Relaxed structures from a DFT study of these cases:
- HfCl4 adsorbed on a full inhibitor layer of (dimethylamino)trimethylsilane (bound by SiMe3(NMe2) → SiC5H14N* + ½ H2; 1.9 per nm²) on bare Ru(0001)
- the reaction HfCl4 → HfCl3* + Cl* at a full inhibitor layer of (dimethylamino)trimethylsilane (bound by SiMe3(NMe2) → SiC5H14N* + ½ H2; 1.9 per nm²) on bare Ru(0001)
- the reaction [C5H14NSi]* + HfCl4 → Cl* + [C5H14NSi]HfCl3* at a full inhibitor layer of (dimethylamino)trimethylsilane (bound by SiMe3(NMe2) → SiC5H14N* + ½ H2; 1.9 per nm²) on bare Ru(0001)
- HfCl4 adsorbed on a full inhibitor layer of (dimethylamino)trimethylsilane (bound by SiMe3(NMe2) → SiC5H14N* + ½ H2; 1.9 per nm²), less one molecule per cell, on bare Ru(0001)
- the reaction HfCl4 → HfCl3* + Cl* at a full inhibitor layer of (dimethylamino)trimethylsilane (bound by SiMe3(NMe2) → SiC5H14N* + ½ H2; 1.9 per nm²), less one molecule per cell, on bare Ru(0001)

They can include metastable forms and reference structures, such as a clean host or a free molecule. Learned potentials proposed many of the starting structures, and made any amorphous part.

A slab (C15Cl4H42HfN3Ru100Si3), relaxed in r2SCAN+rVV10 with the first 50 atoms held:
168
Lattice="13.485 0 0 -6.7425 11.6784 0 0 0 27.5" pbc="T T F"
Ru 0 1.557 6
Ru 2.697 1.557 6
Ru 5.394 1.557 6
Ru 8.091 1.557 6
Ru 10.788 1.557 6
Ru -1.349 3.893 6
Ru 1.348 3.893 6
Ru 4.045 3.893 6
Ru 6.742 3.893 6
Ru 9.439 3.893 6
Ru -2.697 6.229 6
Ru 0 6.229 6
Ru 2.697 6.229 6
Ru 5.394 6.229 6
Ru 8.091 6.229 6
Ru -4.046 8.564 6
Ru -1.349 8.564 6
Ru 1.348 8.564 6
Ru 4.045 8.564 6
Ru 6.742 8.564 6
Ru -5.394 10.9 6
Ru -2.697 10.9 6
Ru 0 10.9 6
Ru 2.697 10.9 6
Ru 5.394 10.9 6
Ru 1.348 0.779 8.126
Ru 4.045 0.779 8.126
Ru 6.742 0.779 8.126
Ru 9.439 0.779 8.126
Ru 12.136 0.779 8.126
Ru 0 3.114 8.126
Ru 2.697 3.114 8.126
Ru 5.394 3.114 8.126
Ru 8.091 3.114 8.126
Ru 10.788 3.114 8.126
Ru -1.349 5.45 8.126
Ru 1.348 5.45 8.126
Ru 4.045 5.45 8.126
Ru 6.742 5.45 8.126
Ru 9.439 5.45 8.126
Ru -2.697 7.786 8.126
Ru 0 7.786 8.126
Ru 2.697 7.786 8.126
Ru 5.394 7.786 8.126
Ru 8.091 7.786 8.126
Ru -4.046 10.121 8.126
Ru -1.349 10.121 8.126
Ru 1.348 10.121 8.126
Ru 4.045 10.121 8.126
Ru 6.742 10.121 8.126
Ru 0.005 1.568 10.249
Ru 2.696 1.564 10.244
Ru 10.783 1.552 10.249
Ru 4.05 3.899 10.249
Ru 0.003 6.219 10.247
Ru 8.078 6.227 10.249
Ru 4.037 8.564 10.246
Ru 6.736 8.562 10.249
Ru 5.397 1.562 10.255
Ru 8.088 1.561 10.252
Ru -1.335 3.893 10.253
Ru 1.344 3.888 10.259
Ru 6.739 3.904 10.257
Ru 9.44 3.892 10.251
Ru -2.693 6.223 10.253
Ru 2.697 6.226 10.259
Ru 5.401 6.225 10.261
Ru -4.058 8.557 10.251
Ru -1.342 8.564 10.257
Ru 1.347 8.571 10.261
Ru -5.393 10.916 10.253
Ru -2.685 10.894 10.256
Ru 0.008 10.89 10.255
Ru 2.689 10.891 10.254
Ru 5.387 10.899 10.253
Ru 1.337 0.751 12.337
Ru 4.056 0.805 12.284
Ru 6.731 0.817 12.281
Ru 9.456 0.793 12.287
Ru 12.103 0.753 12.27
Ru 2.73 3.124 12.306
Ru 5.387 3.092 12.293
Ru 8.093 3.087 12.292
Ru 10.762 3.124 12.289
Ru 9.476 5.434 12.274
Ru -1.367 5.458 12.285
Ru 1.377 5.459 12.292
Ru 4.015 5.455 12.296
Ru 0.006 7.748 12.315
Ru -2.691 7.766 12.286
Ru 2.713 7.752 12.287
Ru 5.368 7.801 12.306
Ru 8.126 7.793 12.33
Ru -4.044 10.121 12.279
Ru -1.363 10.142 12.348
Ru 4.068 10.128 12.286
Ru 6.728 10.125 12.285
Ru -0.015 3.105 12.392
Ru 6.76 5.447 12.399
Ru 1.363 10.134 12.392
C 1.138 0.27 14.418
H 0.291 7.23 14.39
C 8.607 7.929 14.41
H 11.175 3.196 14.536
H 4.984 7.905 14.547
C -1.598 10.356 14.476
H 9.216 0.392 14.651
N -0.198 3.011 14.67
H 2.872 3.422 14.681
H 7.799 3.501 14.669
N 6.888 5.417 14.69
H -3.901 7.492 14.678
N 1.411 10.237 14.674
H -6.461 11.293 14.653
H 7.455 0.562 14.833
H 11.765 1.524 14.758
H 8.937 4.862 14.82
H -4.87 8.973 14.768
H -2.498 9.824 14.821
H 3.491 9.913 14.799
H -4.701 11.437 14.786
H -1.717 11.408 14.773
H 5.458 3.879 14.906
H 0.936 4.787 14.919
H -0.82 5.014 14.851
H 4.777 5.514 14.887
H 2.516 8.434 14.861
C 11.931 2.568 15.046
C 7.953 4.491 15.129
C 1.577 11.634 15.121
C -0.022 4.366 15.231
C 5.615 4.909 15.245
C 2.564 9.476 15.192
Si 7.257 7.082 15.341
C -0.123 7.726 15.292
Si -0.159 9.588 15.319
Si 1.02 1.845 15.375
H -1.141 7.349 15.422
C 5.653 8.033 15.416
H 3.47 2.016 15.544
C 2.652 2.743 15.521
H 5.864 9.103 15.495
H 11.762 2.675 16.126
H 0.492 7.349 16.118
H 8.452 0.009 16.211
H 7.939 4.363 16.219
H -0.079 4.354 16.33
H 5.629 4.913 16.345
H 5.073 7.73 16.295
H 2.606 9.51 16.291
H 2.692 3.346 16.435
H -0.492 0.881 17.123
C 0.4 1.511 17.123
C 7.792 6.857 17.135
Cl 6.061 1.999 17.238
H 8.788 6.419 17.221
C -0.137 9.982 17.172
H -0.207 11.061 17.343
H 7.835 7.85 17.592
H -0.989 9.488 17.644
Cl -3.459 10.947 17.574
H 1.17 0.975 17.678
H 0.175 2.421 17.686
H 7.101 6.255 17.733
H 0.763 9.64 17.689
Hf 4.654 0.798 18.632
Cl 3.24 2.367 19.542
Cl -0.954 11.547 20.408

A slab (C15Cl4H42HfN3Ru100Si3), relaxed in r2SCAN+rVV10 with the first 50 atoms held:
168
Lattice="13.485 0 0 -6.7425 11.6784 0 0 0 27.5" pbc="T T F"
Ru 0 1.557 6
Ru 2.697 1.557 6
Ru 5.394 1.557 6
Ru 8.091 1.557 6
Ru 10.788 1.557 6
Ru -1.349 3.893 6
Ru 1.348 3.893 6
Ru 4.045 3.893 6
Ru 6.742 3.893 6
Ru 9.439 3.893 6
Ru -2.697 6.229 6
Ru 0 6.229 6
Ru 2.697 6.229 6
Ru 5.394 6.229 6
Ru 8.091 6.229 6
Ru -4.046 8.564 6
Ru -1.349 8.564 6
Ru 1.348 8.564 6
Ru 4.045 8.564 6
Ru 6.742 8.564 6
Ru -5.394 10.9 6
Ru -2.697 10.9 6
Ru 0 10.9 6
Ru 2.697 10.9 6
Ru 5.394 10.9 6
Ru 1.348 0.779 8.126
Ru 4.045 0.779 8.126
Ru 6.742 0.779 8.126
Ru 9.439 0.779 8.126
Ru 12.136 0.779 8.126
Ru 0 3.114 8.126
Ru 2.697 3.114 8.126
Ru 5.394 3.114 8.126
Ru 8.091 3.114 8.126
Ru 10.788 3.114 8.126
Ru -1.349 5.45 8.126
Ru 1.348 5.45 8.126
Ru 4.045 5.45 8.126
Ru 6.742 5.45 8.126
Ru 9.439 5.45 8.126
Ru -2.697 7.786 8.126
Ru 0 7.786 8.126
Ru 2.697 7.786 8.126
Ru 5.394 7.786 8.126
Ru 8.091 7.786 8.126
Ru -4.046 10.121 8.126
Ru -1.349 10.121 8.126
Ru 1.348 10.121 8.126
Ru 4.045 10.121 8.126
Ru 6.742 10.121 8.126
Ru 2.695 1.565 10.24
Ru 5.398 1.569 10.246
Ru 4.046 3.891 10.249
Ru -2.688 6.22 10.246
Ru -0.002 6.228 10.249
Ru -1.34 8.561 10.24
Ru 4.045 8.567 10.248
Ru 6.735 8.559 10.24
Ru 5.384 10.896 10.246
Ru 0.008 1.568 10.252
Ru 8.095 1.559 10.251
Ru 10.783 1.559 10.253
Ru -1.339 3.887 10.255
Ru 1.347 3.885 10.261
Ru 6.742 3.904 10.255
Ru 9.44 3.888 10.251
Ru 2.697 6.226 10.256
Ru 5.401 6.232 10.259
Ru 8.079 6.23 10.251
Ru -4.058 8.57 10.252
Ru 1.342 8.568 10.259
Ru -5.382 10.908 10.253
Ru -2.696 10.885 10.253
Ru 0.006 10.887 10.253
Ru 2.688 10.896 10.254
Ru 1.307 0.756 12.34
Ru 4.035 0.771 12.297
Ru 6.725 0.798 12.3
Ru 9.447 0.806 12.294
Ru 12.13 0.75 12.297
Ru 2.722 3.119 12.295
Ru 5.363 3.127 12.286
Ru 8.111 3.092 12.294
Ru 10.761 3.107 12.294
Ru 4.026 5.441 12.293
Ru -1.318 5.466 12.287
Ru 1.355 5.472 12.293
Ru 9.469 5.456 12.297
Ru -2.697 7.798 12.3
Ru -0.007 7.76 12.294
Ru 2.716 7.766 12.291
Ru 5.373 7.806 12.292
Ru 8.136 7.759 12.338
Ru -4.044 10.121 12.3
Ru 4.05 10.09 12.285
Ru 6.758 10.112 12.3
Ru -1.345 10.169 12.342
Ru 0.008 3.149 12.411
Ru 6.706 5.445 12.404
Ru 1.381 10.087 12.407
C 0.047 0.249 14.044
C 9.204 6.919 14.045
C -1.137 11.507 14.051
H 12.396 0.479 14.16
H 6.371 0.7 14.166
H 9.573 5.821 14.162
H 4.69 0.275 14.493
H -3.432 7.489 14.48
H 6.857 10.907 14.478
N 0.019 3.124 14.749
N 6.713 5.473 14.727
N 1.368 10.053 14.736
H 6.492 3.376 14.822
H 8.177 3.93 14.84
H -1.692 4.353 14.837
H 3.308 10.875 14.82
H 8.753 0.4 14.882
H 11.439 2.618 14.873
H 4.698 4.873 14.916
H 0.499 5.17 14.931
H 4.941 6.626 14.945
H 1.216 7.941 14.927
H 2.866 8.578 14.894
H 3.06 2.014 14.952
H 1.901 4.092 14.955
H -1.147 8.016 14.968
H 6.17 8.658 14.951
C -1.355 3.388 15.233
C 7.168 4.15 15.204
C 2.311 11.083 15.225
Si 0.623 1.498 15.302
C 0.872 4.204 15.296
C 5.354 5.674 15.28
Si 7.826 6.797 15.293
C 1.85 8.759 15.269
Si -0.336 10.37 15.286
C 2.439 1.554 15.725
C 6.882 8.347 15.721
C -1.219 8.791 15.735
H 2.779 0.518 15.841
H 7.615 9.154 15.831
H -2.281 9.034 15.854
H -1.392 3.422 16.329
H 7.161 4.11 16.3
H 2.369 11.08 16.322
H 0.843 4.21 16.397
H 5.369 5.64 16.381
H 1.88 8.774 16.369
H 6.959 0.64 16.734
H 2.601 2.07 16.677
H 6.36 8.232 16.675
H -0.852 8.397 16.688
H 12.173 0.933 16.807
H 9.268 5.392 16.807
C -0.237 1.085 16.925
C 8.589 6.24 16.924
C -0.209 11.326 16.911
H 0.186 0.151 17.307
H 9.17 7.071 17.335
H -1.212 11.461 17.327
Cl 9.29 2.254 17.437
H -0.085 1.848 17.694
H 7.835 5.976 17.672
H 0.396 10.805 17.659
Cl 5.608 2.851 18.457
Hf 7.746 2.323 19.156
Cl 7.79 0.377 20.389
Cl 8.408 4.018 20.559

A slab (C15H42N3Ru100Si3), relaxed in r2SCAN+rVV10 with the first 50 atoms held:
163
Lattice="13.485 0 0 -6.7425 11.6784 0 0 0 25" pbc="T T F"
Ru 0 1.557 6
Ru 2.697 1.557 6
Ru 5.394 1.557 6
Ru 8.091 1.557 6
Ru 10.788 1.557 6
Ru -1.349 3.893 6
Ru 1.348 3.893 6
Ru 4.045 3.893 6
Ru 6.742 3.893 6
Ru 9.439 3.893 6
Ru -2.697 6.229 6
Ru 0 6.229 6
Ru 2.697 6.229 6
Ru 5.394 6.229 6
Ru 8.091 6.229 6
Ru -4.046 8.564 6
Ru -1.349 8.564 6
Ru 1.348 8.564 6
Ru 4.045 8.564 6
Ru 6.742 8.564 6
Ru -5.394 10.9 6
Ru -2.697 10.9 6
Ru 0 10.9 6
Ru 2.697 10.9 6
Ru 5.394 10.9 6
Ru 1.348 0.779 8.126
Ru 4.045 0.779 8.126
Ru 6.742 0.779 8.126
Ru 9.439 0.779 8.126
Ru 12.136 0.779 8.126
Ru 0 3.114 8.126
Ru 2.697 3.114 8.126
Ru 5.394 3.114 8.126
Ru 8.091 3.114 8.126
Ru 10.788 3.114 8.126
Ru -1.349 5.45 8.126
Ru 1.348 5.45 8.126
Ru 4.045 5.45 8.126
Ru 6.742 5.45 8.126
Ru 9.439 5.45 8.126
Ru -2.697 7.786 8.126
Ru 0 7.786 8.126
Ru 2.697 7.786 8.126
Ru 5.394 7.786 8.126
Ru 8.091 7.786 8.126
Ru -4.046 10.121 8.126
Ru -1.349 10.121 8.126
Ru 1.348 10.121 8.126
Ru 4.045 10.121 8.126
Ru 6.742 10.121 8.126
Ru 2.694 1.565 10.239
Ru 5.398 1.569 10.246
Ru 4.047 3.892 10.249
Ru -2.687 6.22 10.246
Ru -0.001 6.228 10.249
Ru -1.339 8.561 10.24
Ru 4.045 8.567 10.249
Ru 6.735 8.559 10.241
Ru 5.384 10.896 10.246
Ru 0.008 1.568 10.251
Ru 8.095 1.559 10.25
Ru 10.783 1.559 10.252
Ru -1.338 3.887 10.254
Ru 1.348 3.885 10.26
Ru 6.742 3.904 10.255
Ru 9.44 3.888 10.25
Ru 2.697 6.226 10.257
Ru 5.402 6.232 10.26
Ru 8.078 6.23 10.252
Ru -4.058 8.57 10.253
Ru 1.342 8.568 10.26
Ru -5.382 10.908 10.253
Ru -2.696 10.885 10.253
Ru 0.006 10.887 10.253
Ru 2.688 10.895 10.254
Ru 12.13 0.75 12.296
Ru 1.307 0.756 12.339
Ru 4.035 0.772 12.296
Ru 6.724 0.798 12.299
Ru 9.447 0.806 12.293
Ru 2.722 3.119 12.294
Ru 5.362 3.128 12.286
Ru 8.112 3.092 12.294
Ru 10.761 3.107 12.292
Ru 4.026 5.441 12.294
Ru -1.317 5.466 12.287
Ru 1.355 5.472 12.293
Ru 9.47 5.455 12.297
Ru -2.695 7.798 12.3
Ru -0.006 7.76 12.294
Ru 2.716 7.767 12.292
Ru 5.373 7.805 12.293
Ru 8.137 7.758 12.339
Ru -4.045 10.121 12.3
Ru 4.05 10.089 12.286
Ru 6.757 10.112 12.3
Ru -1.346 10.169 12.342
Ru 0.008 3.149 12.41
Ru 6.707 5.442 12.409
Ru 1.38 10.09 12.409
C 0.046 0.246 14.041
C 9.207 6.918 14.043
C -1.143 11.512 14.047
H 12.394 0.476 14.159
H 6.363 0.706 14.162
H 9.579 5.82 14.161
H 4.682 0.283 14.483
H -3.429 7.489 14.479
H 6.856 10.904 14.476
N 0.019 3.123 14.749
N 6.723 5.458 14.744
N 1.36 10.076 14.744
H 6.501 3.364 14.828
H -1.691 4.352 14.834
H 3.298 10.901 14.825
H 8.741 0.424 14.879
H 3.059 2.012 14.944
H 11.439 2.618 14.869
H 8.184 3.913 14.857
H 4.709 4.86 14.924
H 0.499 5.168 14.932
H 1.212 7.964 14.934
H 2.861 8.603 14.904
H 6.172 8.648 14.948
H 1.9 4.09 14.952
H 4.951 6.612 14.951
H -1.149 8.036 14.969
C -1.356 3.387 15.231
C 7.176 4.132 15.222
C 2.301 11.11 15.23
Si 0.623 1.496 15.297
C 0.872 4.202 15.295
C 5.363 5.661 15.291
Si 7.834 6.791 15.296
C 1.845 8.783 15.277
Si -0.344 10.392 15.302
C 2.439 1.551 15.718
C 6.883 8.339 15.719
C -1.225 8.807 15.74
H 2.778 0.515 15.831
H 7.615 9.148 15.828
H -2.287 9.047 15.856
H -1.393 3.423 16.328
H 7.167 4.081 16.319
H 2.357 11.113 16.326
H 0.845 4.207 16.396
H 5.372 5.631 16.391
H 1.873 8.796 16.377
H 2.602 2.065 16.67
H 6.36 8.225 16.673
H -0.862 8.408 16.692
H 6.921 0.671 16.79
H 12.177 0.93 16.808
H 9.284 5.399 16.81
C -0.233 1.082 16.923
C 8.608 6.249 16.925
C -0.242 11.349 16.921
H 0.191 0.147 17.303
H 9.195 7.083 17.321
H -1.255 11.469 17.318
H -0.077 1.844 17.692
H 7.861 5.99 17.681
H 0.347 10.832 17.683

A slab (C15Cl4H42HfN3Ru100Si3), relaxed in r2SCAN+rVV10 with the first 50 atoms held:
168
Lattice="13.485 0 0 -6.7425 11.6784 0 0 0 27.5" pbc="T T F"
Ru 0 1.557 6
Ru 2.697 1.557 6
Ru 5.394 1.557 6
Ru 8.091 1.557 6
Ru 10.788 1.557 6
Ru -1.349 3.893 6
Ru 1.348 3.893 6
Ru 4.045 3.893 6
Ru 6.742 3.893 6
Ru 9.439 3.893 6
Ru -2.697 6.229 6
Ru 0 6.229 6
Ru 2.697 6.229 6
Ru 5.394 6.229 6
Ru 8.091 6.229 6
Ru -4.046 8.564 6
Ru -1.349 8.564 6
Ru 1.348 8.564 6
Ru 4.045 8.564 6
Ru 6.742 8.564 6
Ru -5.394 10.9 6
Ru -2.697 10.9 6
Ru 0 10.9 6
Ru 2.697 10.9 6
Ru 5.394 10.9 6
Ru 1.348 0.779 8.126
Ru 4.045 0.779 8.126
Ru 6.742 0.779 8.126
Ru 9.439 0.779 8.126
Ru 12.136 0.779 8.126
Ru 0 3.114 8.126
Ru 2.697 3.114 8.126
Ru 5.394 3.114 8.126
Ru 8.091 3.114 8.126
Ru 10.788 3.114 8.126
Ru -1.349 5.45 8.126
Ru 1.348 5.45 8.126
Ru 4.045 5.45 8.126
Ru 6.742 5.45 8.126
Ru 9.439 5.45 8.126
Ru -2.697 7.786 8.126
Ru 0 7.786 8.126
Ru 2.697 7.786 8.126
Ru 5.394 7.786 8.126
Ru 8.091 7.786 8.126
Ru -4.046 10.121 8.126
Ru -1.349 10.121 8.126
Ru 1.348 10.121 8.126
Ru 4.045 10.121 8.126
Ru 6.742 10.121 8.126
Ru 10.786 1.549 10.244
Ru 2.694 1.555 10.244
Ru 8.095 1.555 10.233
Ru -1.338 3.908 10.249
Ru 1.348 3.898 10.216
Ru 4.046 3.89 10.241
Ru -4.054 8.547 10.245
Ru -1.346 8.561 10.25
Ru 4.046 8.56 10.247
Ru -5.41 10.892 10.247
Ru -2.68 10.907 10.184
Ru 0.002 1.556 10.252
Ru 5.411 1.555 10.273
Ru 6.732 3.9 10.255
Ru 9.433 3.911 10.251
Ru -2.693 6.214 10.288
Ru -0.008 6.221 10.258
Ru 2.695 6.23 10.251
Ru 5.404 6.235 10.255
Ru 8.081 6.223 10.287
Ru 1.345 8.573 10.261
Ru 6.75 8.562 10.279
Ru 0.011 10.904 10.286
Ru 2.684 10.9 10.256
Ru 5.39 10.893 10.251
Ru -4.042 10.115 12.213
Ru 1.393 0.798 12.313
Ru 4.018 0.807 12.293
Ru 9.407 0.808 12.268
Ru 12.129 0.801 12.281
Ru -0.036 3.086 12.313
Ru 2.683 3.144 12.267
Ru 5.355 3.111 12.275
Ru 8.094 3.106 12.277
Ru 10.782 3.096 12.299
Ru 1.375 5.446 12.278
Ru 9.441 5.403 12.298
Ru 4.005 5.46 12.284
Ru 2.696 7.745 12.28
Ru -2.658 7.793 12.318
Ru 0.024 7.759 12.28
Ru 5.364 7.769 12.293
Ru -1.352 10.082 12.293
Ru 4.029 10.101 12.284
Ru 6.725 0.777 12.369
Ru -1.312 5.435 12.425
Ru 6.689 5.407 12.415
Ru 8.081 7.768 12.426
Ru 1.376 10.133 12.399
Ru 6.704 10.128 12.382
C -1.241 2.435 13.996
H 8.39 6.613 13.991
H 11.158 2.775 14.184
H 12.256 1.391 14.395
H 3.693 9.524 14.352
Cl 2.619 0.578 14.507
C 6.248 0.63 14.454
Cl -2.286 9.1 14.54
H 3.587 11.318 14.544
H 7.336 3.23 14.568
H 4.958 3.622 14.646
Hf -4.847 9.65 14.65
H -1.352 11.651 14.639
H 4.321 5.276 14.737
C 8.154 7.462 14.739
N 1.748 10.267 14.711
H 1.931 4.042 14.816
N 6.444 5.138 14.772
N -1.127 5.2 14.792
H 1.793 8.162 14.776
Cl 6.369 10.521 14.83
H 5.949 1.607 14.856
H 0.758 6.151 14.913
H 4.666 7.756 14.868
C 3.2 10.361 14.896
H 9.347 1.79 15.001
H 10.338 4.649 15.031
H -2.839 6.388 14.981
H -0.652 7.217 15.018
H 8.432 4.508 15.123
C 5.11 4.61 15.107
C 7.418 4.124 15.205
H 0.248 8.9 15.248
Si -0.498 3.569 15.285
C -0.248 6.254 15.32
C 1.327 8.993 15.319
C -2.468 5.437 15.357
H 9.069 7.433 15.359
Si 7.633 0.011 15.492
C 1.329 3.637 15.635
Si 6.771 6.689 15.68
H 1.681 2.623 15.836
C 5.143 7.568 15.838
C 8.936 1.298 15.889
H 3.498 10.23 15.946
H 7.232 3.82 16.243
H 4.987 4.486 16.194
H 5.298 8.523 16.34
H -0.205 6.229 16.421
H 4.45 6.974 16.439
H 1.624 8.937 16.374
H 9.761 0.875 16.466
H 8.472 2.066 16.514
H 1.499 4.234 16.536
H -2.446 5.47 16.455
H 11.135 2.993 16.89
C -1.266 3.107 16.935
Cl -4.475 9.814 17.058
H -0.555 10.36 17.057
H -0.845 2.144 17.243
C 0.226 11.117 17.151
H 8.303 5.773 17.441
C 7.343 6.293 17.415
H 6.511 0.306 17.637
H -1.027 3.828 17.722
H 0.999 10.738 17.824
H 7.475 7.241 17.944
H 6.615 5.699 17.975

A slab (C15H42N3Ru100Si3), relaxed in r2SCAN+rVV10 with the first 50 atoms held:
163
Lattice="13.485 0 0 -6.7425 11.6784 0 0 0 25" pbc="T T F"
Ru 0 1.557 6
Ru 2.697 1.557 6
Ru 5.394 1.557 6
Ru 8.091 1.557 6
Ru 10.788 1.557 6
Ru -1.349 3.893 6
Ru 1.348 3.893 6
Ru 4.045 3.893 6
Ru 6.742 3.893 6
Ru 9.439 3.893 6
Ru -2.697 6.229 6
Ru 0 6.229 6
Ru 2.697 6.229 6
Ru 5.394 6.229 6
Ru 8.091 6.229 6
Ru -4.046 8.564 6
Ru -1.349 8.564 6
Ru 1.348 8.564 6
Ru 4.045 8.564 6
Ru 6.742 8.564 6
Ru -5.394 10.9 6
Ru -2.697 10.9 6
Ru 0 10.9 6
Ru 2.697 10.9 6
Ru 5.394 10.9 6
Ru 1.348 0.779 8.126
Ru 4.045 0.779 8.126
Ru 6.742 0.779 8.126
Ru 9.439 0.779 8.126
Ru 12.136 0.779 8.126
Ru 0 3.114 8.126
Ru 2.697 3.114 8.126
Ru 5.394 3.114 8.126
Ru 8.091 3.114 8.126
Ru 10.788 3.114 8.126
Ru -1.349 5.45 8.126
Ru 1.348 5.45 8.126
Ru 4.045 5.45 8.126
Ru 6.742 5.45 8.126
Ru 9.439 5.45 8.126
Ru -2.697 7.786 8.126
Ru 0 7.786 8.126
Ru 2.697 7.786 8.126
Ru 5.394 7.786 8.126
Ru 8.091 7.786 8.126
Ru -4.046 10.121 8.126
Ru -1.349 10.121 8.126
Ru 1.348 10.121 8.126
Ru 4.045 10.121 8.126
Ru 6.742 10.121 8.126
Ru 10.782 1.549 10.243
Ru 8.096 1.557 10.234
Ru 1.355 3.893 10.231
Ru 4.048 3.889 10.248
Ru 9.434 3.893 10.247
Ru -4.059 8.559 10.243
Ru 6.738 8.562 10.233
Ru -5.4 10.902 10.25
Ru 5.394 10.892 10.247
Ru 0.006 1.562 10.253
Ru 2.69 1.565 10.261
Ru 5.407 1.562 10.261
Ru -1.335 3.896 10.251
Ru 6.734 3.898 10.259
Ru -2.701 6.22 10.257
Ru 0.004 6.223 10.262
Ru 2.702 6.229 10.257
Ru 5.398 6.224 10.261
Ru 8.079 6.23 10.252
Ru -1.346 8.552 10.255
Ru 1.346 8.57 10.255
Ru 4.033 8.562 10.254
Ru -2.706 10.897 10.251
Ru 0.009 10.897 10.253
Ru 2.69 10.905 10.26
Ru 1.375 0.754 12.307
Ru 4.041 0.805 12.317
Ru 9.4 0.787 12.288
Ru 12.141 0.767 12.319
Ru 2.7 3.115 12.297
Ru 5.372 3.13 12.303
Ru 8.077 3.079 12.281
Ru 10.798 3.105 12.319
Ru 1.364 5.44 12.315
Ru 4.027 5.441 12.296
Ru 9.466 5.424 12.269
Ru -1.356 5.487 12.309
Ru -2.692 7.783 12.299
Ru -0.003 7.757 12.292
Ru 2.712 7.762 12.288
Ru 5.377 7.801 12.3
Ru 8.132 7.805 12.324
Ru -4.075 10.131 12.294
Ru -1.371 10.123 12.295
Ru 4.058 10.111 12.284
Ru 6.734 10.136 12.286
Ru 6.712 0.746 12.356
Ru -0.039 3.085 12.362
Ru 6.759 5.457 12.399
Ru 1.386 10.109 12.41
C -1.24 2.372 13.992
C -1.11 11.59 14.046
H -1.525 10.501 14.141
H 12.076 1.241 14.195
H 11.203 2.826 14.212
C 8.73 7.95 14.369
H 4.789 0.498 14.481
H 1.159 5.476 14.498
H 8.001 3.612 14.572
H -3.788 7.479 14.626
H 5.062 7.877 14.594
H 9.08 5.02 14.703
N 7.001 5.473 14.694
H -4.702 8.995 14.719
N 1.353 10.065 14.731
H 1.616 7.973 14.765
H -0.081 8.492 14.809
H -1.307 5.781 14.851
H 3.376 9.492 14.87
H 5.632 3.888 14.956
C 8.128 4.595 15.049
H 4.909 5.497 15.035
H 3.111 11.238 14.958
H 8.63 1.547 15.095
H 1.954 2.033 15.144
C 0.927 8.72 15.176
C 5.785 4.911 15.32
Si 7.369 7.144 15.328
C 2.717 10.271 15.269
Si 0.226 11.366 15.328
C 5.767 8.095 15.414
H 5.965 9.171 15.381
H 2.019 4.311 15.532
C 1.201 5.031 15.531
H 0.936 0.69 15.624
Si -0.384 2.752 15.645
C 1.164 1.739 15.84
C 7.938 1.185 15.858
N -0.045 4.432 15.907
C -1.135 5.383 15.874
H 7.225 1.988 16.067
H 8.188 4.434 16.136
H -2.066 4.924 16.215
H 1.453 5.866 16.198
H 5.237 7.867 16.345
H 0.934 8.64 16.272
H 5.877 4.887 16.416
H 2.724 10.204 16.367
H -0.919 6.245 16.52
H -1.269 9.887 16.71
H 8.491 0.981 16.78
H 10.888 2.725 16.831
H 11.67 1.152 16.865
H 1.544 1.804 16.863
C 11.854 2.228 16.948
C -0.604 10.735 16.894
C 7.938 6.931 17.113
H 8.935 6.492 17.187
H -1.214 11.544 17.305
H 7.992 7.927 17.562
H 7.255 6.337 17.728
H 0.113 10.445 17.667
H -1.266 2.431 17.957
